Relaxed crystal structures

Ni3CuH2 (Cmmm), relaxed in r2SCAN:
{"group": "Cmmm", "cell": {"a": 5.064, "b": 7.392, "c": 2.518}, "sites": [["Ni", "2a", 0, 0, 0], ["Ni", "4f", 0.25, 0.25, 0.5], ["Cu", "2b", 0.5, 0, 0], ["H", "4i", 0, 0.2319, 0]]}

MnNiCuGe (F-43m), relaxed in r2SCAN:
{"group": "F-43m", "cell": {"a": 5.846}, "sites": [["Ge", "4a", 0, 0, 0], ["Mn", "4b", 0.5, 0.5, 0.5], ["Ni", "4c", 0.25, 0.25, 0.25], ["Cu", "4d", 0.75, 0.75, 0.75]]}

MnNi2Cu (P4/mmm), relaxed in PBE:
{"group": "P4/mmm", "cell": {"a": 3.664, "c": 3.475}, "sites": [["Mn", "1a", 0, 0, 0], ["Cu", "1c", 0.5, 0.5, 0], ["Ni", "2e", 0, 0.5, 0.5]]}

MnNiPtCu (Pmmm), relaxed in PBE:
{"group": "Pmmm", "cell": {"a": 3.795, "b": 3.759, "c": 3.659}, "sites": [["Mn", "1a", 0, 0, 0], ["Cu", "1f", 0.5, 0.5, 0], ["Ni", "1g", 0, 0.5, 0.5], ["Pt", "1d", 0.5, 0, 0.5]]}

MnNi2Cu (I4/mmm), relaxed in PBE:
{"group": "I4/mmm", "cell": {"a": 3.614, "c": 7.105}, "sites": [["Mn", "2a", 0, 0, 0], ["Cu", "2b", 0, 0, 0.5], ["Ni", "4d", 0, 0.5, 0.25]]}
